Relaxed surfaces of IrCr2Cu3O6 (C2/m)

Miller indices refer to the conventional cell with roughly a = 5.2 Å, b = 9.1 Å, c = 6.0 Å, beta = 107.0°. A slab's termination, or an adsorbate's site, needn't be the most stable one. Unless it was free, the lattice is the bulk crystal's, which may come from another functional.

A (100) slab with H2O added as an adsorbate (6 Cr, 9 Cu, 2 H, 3 Ir and 19 O atoms, net moment 18 μB), relaxed in r2SCAN+U with the first 12 atoms held:
39
Lattice="5.9718 0 0 0 9.0606 0 0 0 20.4476" pbc="T T F"
O 1.293 1.553 6.021
O 1.281 7.491 6.006
O 1.259 4.523 6.053
Cr 0.169 3.024 6.545
Cr 0.16 6.021 6.538
Ir 0.119 9.053 6.505
Cu 3.01 1.539 6.613
Cu 2.997 4.524 6.583
Cu 2.997 7.507 6.604
O 4.809 4.521 6.917
O 4.802 1.574 7.028
O 4.792 7.473 7.016
O 0.461 6.077 8.438
O 0.428 0.005 8.476
O 0.466 2.982 8.45
Cu 2.219 0.01 8.966
Cr 5.197 1.53 8.979
Cu 2.225 2.996 8.976
Ir 5.202 4.526 8.972
Cu 2.218 6.057 8.958
Cr 5.205 7.54 8.958
O 4.009 -0.001 9.456
O 3.972 2.982 9.532
O 3.971 6.078 9.484
O 5.622 1.567 10.924
O 5.615 7.473 10.902
O 5.603 4.53 11.019
Cu 1.443 1.523 11.337
Cu 1.434 7.51 11.329
Cu 1.444 4.54 11.357
Cr 4.275 6.03 11.381
Ir 4.322 9.046 11.432
Cr 4.326 3.024 11.469
O 3.176 4.554 11.918
O 3.151 7.494 11.929
O 3.149 1.527 11.962
O 4.631 3.067 13.573
H 3.996 3.8 13.669
H 4.098 2.274 13.753

A (100) slab with H2O added as an adsorbate (6 Cr, 9 Cu, 2 H, 3 Ir and 19 O atoms, net moment 18 μB), relaxed in r2SCAN+U with the first 12 atoms held:
39
Lattice="5.9718 0 0 0 9.0606 0 0 0 20.4476" pbc="T T F"
O 1.293 1.553 6.021
O 1.281 7.491 6.006
O 1.259 4.523 6.053
Cr 0.169 3.024 6.545
Cr 0.16 6.021 6.538
Ir 0.119 9.053 6.505
Cu 3.01 1.539 6.613
Cu 2.997 4.524 6.583
Cu 2.997 7.507 6.604
O 4.809 4.521 6.917
O 4.802 1.574 7.028
O 4.792 7.473 7.016
O 0.467 6.073 8.442
O 0.433 0.012 8.474
O 0.464 2.982 8.452
Cu 2.235 9.043 8.885
Cr 5.189 1.507 8.975
Cu 2.219 3.014 8.984
Ir 5.209 4.533 8.967
Cu 2.227 6.064 8.97
Cr 5.196 7.562 8.957
O 3.995 9.051 9.403
O 3.969 2.982 9.533
O 3.987 6.085 9.5
O 5.633 1.612 10.935
O 5.63 7.542 10.915
O 5.658 4.567 11.013
Cu 1.461 7.559 11.319
Cu 1.417 1.594 11.414
Cr 4.388 3.123 11.405
Cu 1.506 4.544 11.354
Cr 4.303 6.086 11.402
Ir 4.386 0.021 11.479
O 3.244 4.559 11.911
O 3.173 7.505 11.927
O 3.164 1.621 12.073
H 3.319 1.433 13.031
O 4.801 0.24 13.422
H 4.42 8.549 13.892

A (100) slab with H2O added as an adsorbate (6 Cr, 9 Cu, 2 H, 3 Ir and 19 O atoms, net moment 18 μB), relaxed in r2SCAN+U with the first 12 atoms held:
39
Lattice="5.9718 0 0 0 9.0606 0 0 0 20.4476" pbc="T T F"
O 1.293 1.553 6.021
O 1.281 7.491 6.006
O 1.259 4.523 6.053
Cr 0.169 3.024 6.545
Cr 0.16 6.021 6.538
Ir 0.119 9.053 6.505
Cu 3.01 1.539 6.613
Cu 2.997 4.524 6.583
Cu 2.997 7.507 6.604
O 4.809 4.521 6.917
O 4.802 1.574 7.028
O 4.792 7.473 7.016
O 0.463 2.982 8.449
O 0.461 6.077 8.441
O 0.436 0 8.477
Cu 2.235 0 8.928
Cr 5.201 1.511 8.974
Cu 2.219 2.999 8.967
Ir 5.204 4.53 8.966
Cu 2.219 6.062 8.956
Cr 5.199 7.549 8.965
O 4.009 0 9.462
O 3.974 2.979 9.495
O 3.973 6.08 9.489
O 5.615 1.581 10.932
O 5.606 7.486 10.923
O 5.608 4.537 11.019
Cu 1.438 1.567 11.347
Cu 1.429 7.505 11.338
Cr 4.284 3.043 11.39
Cu 1.45 4.531 11.359
Cr 4.274 6.026 11.386
Ir 4.335 0.003 11.473
O 3.188 4.533 11.898
O 3.153 1.594 11.968
O 3.142 7.478 11.959
O 4.453 0.01 13.594
H 3.856 0.783 13.682
H 3.86 8.3 13.705

A (100) slab with NH3 added as an adsorbate (6 Cr, 9 Cu, 3 H, 3 Ir, 1 N and 18 O atoms, net moment 18 μB), relaxed in r2SCAN+U with the first 12 atoms held:
40
Lattice="5.9718 0 0 0 9.0606 0 0 0 20.4476" pbc="T T F"
O 1.293 1.553 6.021
O 1.281 7.491 6.006
O 1.259 4.523 6.053
Cr 0.169 3.024 6.545
Cr 0.16 6.021 6.538
Ir 0.119 9.053 6.505
Cu 3.01 1.539 6.613
Cu 2.997 4.524 6.583
Cu 2.997 7.507 6.604
O 4.809 4.521 6.917
O 4.802 1.574 7.028
O 4.792 7.473 7.016
O 0.463 6.074 8.443
O 0.434 0.011 8.475
O 0.462 2.983 8.453
Cu 2.237 9.045 8.874
Cr 5.186 1.504 8.976
Cu 2.218 3.015 8.976
Ir 5.205 4.534 8.966
Cu 2.224 6.063 8.963
Cr 5.191 7.564 8.958
O 3.994 9.053 9.393
O 3.967 2.981 9.527
O 3.982 6.084 9.495
O 5.626 1.609 10.946
O 5.614 7.542 10.921
O 5.646 4.569 11.014
Cu 1.445 7.555 11.314
Cu 1.416 1.611 11.414
Cr 4.368 3.121 11.401
Cu 1.491 4.545 11.355
Cr 4.29 6.085 11.398
Ir 4.374 0.021 11.505
O 3.23 4.56 11.908
O 3.152 7.501 11.918
O 3.152 1.637 12.076
H 3.391 1.416 13.037
N 4.639 0.237 13.491
H 5.603 0.386 13.778
H 4.314 8.476 13.993

A (100) slab with NH3 added as an adsorbate (6 Cr, 9 Cu, 3 H, 3 Ir, 1 N and 18 O atoms, net moment 18 μB), relaxed in r2SCAN+U with the first 12 atoms held:
40
Lattice="5.9718 0 0 0 9.0606 0 0 0 20.4476" pbc="T T F"
O 1.293 1.553 6.021
O 1.281 7.491 6.006
O 1.259 4.523 6.053
Cr 0.169 3.024 6.545
Cr 0.16 6.021 6.538
Ir 0.119 9.053 6.505
Cu 3.01 1.539 6.613
Cu 2.997 4.524 6.583
Cu 2.997 7.507 6.604
O 4.809 4.521 6.917
O 4.802 1.574 7.028
O 4.792 7.473 7.016
O 0.467 2.977 8.448
O 0.465 6.082 8.441
O 0.432 0 8.477
Cu 2.231 0 8.919
Cr 5.198 1.505 8.974
Cu 2.225 2.997 8.962
Ir 5.213 4.529 8.964
Cu 2.226 6.062 8.951
Cr 5.196 7.553 8.965
O 3.982 2.981 9.49
O 3.981 6.077 9.485
O 3.993 9.06 9.464
O 5.642 1.582 10.932
O 5.635 7.482 10.923
O 5.622 4.535 11.016
Cu 1.472 1.565 11.336
Cu 1.463 7.502 11.329
Cr 4.295 3.04 11.384
Cu 1.462 4.531 11.358
Cr 4.287 6.026 11.379
Ir 4.384 0.001 11.498
O 3.199 4.532 11.901
O 3.182 1.591 11.962
O 3.172 7.476 11.956
N 4.788 0.004 13.509
H 5.774 0.007 13.757
H 4.336 0.829 13.905
H 4.341 8.24 13.912

A (100) slab (6 Cr, 9 Cu, 3 Ir and 18 O atoms, net moment 18 μB), relaxed in r2SCAN+U with the first 12 atoms held:
36
Lattice="5.9718 0 0 0 9.0606 0 0 0 20.4476" pbc="T T F"
O 1.293 1.553 6.021
O 1.281 7.491 6.006
O 1.259 4.523 6.053
Cr 0.169 3.024 6.545
Cr 0.16 6.021 6.538
Ir 0.119 9.053 6.505
Cu 3.01 1.539 6.613
Cu 2.997 4.524 6.583
Cu 2.997 7.507 6.604
O 4.809 4.521 6.917
O 4.802 1.574 7.028
O 4.792 7.473 7.016
O 0.461 2.982 8.448
O 0.46 6.077 8.44
O 0.427 0.001 8.477
Cu 2.218 0 8.966
Cr 5.203 1.522 8.975
Cu 2.216 2.998 8.975
Ir 5.202 4.53 8.97
Cu 2.217 6.063 8.963
Cr 5.202 7.539 8.965
O 3.972 2.983 9.5
O 3.971 6.078 9.492
O 4.007 9.059 9.462
O 5.611 1.587 10.924
O 5.601 7.486 10.912
O 5.594 4.539 11.025
Cu 1.434 1.555 11.34
Cu 1.422 7.522 11.327
Ir 4.312 0.008 11.435
Cr 4.272 3.04 11.402
Cu 1.435 4.534 11.357
Cr 4.263 6.036 11.395
O 3.151 1.569 11.936
O 3.172 4.537 11.887
O 3.139 7.508 11.918
